Relaxed point defects in Sc3Nb2C4 (R-3m)

Each is one defect in a periodic cell, named by the atoms that it adds and removes. Nearby atoms may have rearranged, and its site needn't be the most stable one. Unless it was free, the lattice is the bulk crystal's, which may come from another functional.

One interstitial He atom (C28HeNb14Sc21), relaxed in r2SCAN with the lattice free:
64
Lattice="-8.0725 -2.7964 0 14.5306 -2.7964 0 24.2176 -4.6607 13.3539" pbc="T T T"
C 1.616 -4.659 1.396
C 4.845 -4.661 1.396
C 8.076 -4.659 1.397
C 11.302 -4.66 1.396
C -0.001 -1.862 1.397
C 3.23 -1.866 1.397
C 6.459 -1.864 1.395
Nb -0.003 -3.727 2.573
Nb 3.23 -3.729 2.569
Nb 6.462 -3.725 2.573
Nb 9.689 -3.727 2.569
Nb 12.916 -3.728 2.569
Nb 16.146 -3.728 2.576
Nb 4.845 -0.935 2.573
C 6.466 -5.588 3.927
C 9.689 -5.6 3.927
C 12.917 -5.596 3.925
C 16.139 -5.589 3.927
C 4.848 -2.794 3.925
C 8.07 -2.794 3.925
C 11.303 -2.796 3.912
Sc 11.303 -4.688 5.123
Sc 1.591 -4.646 5.123
Sc 4.869 -4.645 5.123
Sc 8.081 -4.659 5.152
Sc 14.527 -4.654 5.152
Sc 17.758 -4.667 5.152
Sc 20.99 -4.66 5.153
He 11.303 -2.796 6.314
Sc 9.687 -5.592 8.191
Sc 12.915 -5.592 8.192
Sc 16.146 -5.591 8.191
Sc 19.376 -5.594 8.192
Sc 22.605 -5.591 8.192
Sc 29.063 -5.593 8.191
Sc 25.833 -5.592 8.259
C 16.141 -7.454 9.421
C 19.38 -7.453 9.421
C 22.603 -7.457 9.411
C 25.833 -7.462 9.421
C 14.532 -4.661 9.411
C 17.761 -4.659 9.411
C 20.99 -4.66 9.411
Nb 25.832 -9.32 10.766
Nb 14.532 -6.524 10.766
Nb 17.762 -6.52 10.776
Nb 20.99 -6.525 10.766
Nb 24.215 -6.525 10.776
Nb 27.451 -6.527 10.776
Nb 30.677 -6.524 10.766
C 24.217 -8.389 11.943
C 27.449 -8.389 11.944
C 30.677 -8.387 11.943
C 19.375 -5.591 11.944
C 22.604 -5.593 11.944
C 25.833 -5.592 11.947
C 29.063 -5.593 11.943
Sc 16.145 -7.456 13.35
Sc 19.376 -7.456 13.35
Sc 22.604 -7.456 13.347
Sc 25.833 -7.457 13.35
Sc 29.062 -7.457 13.347
Sc 32.292 -7.456 13.347
Sc 35.52 -7.456 13.346
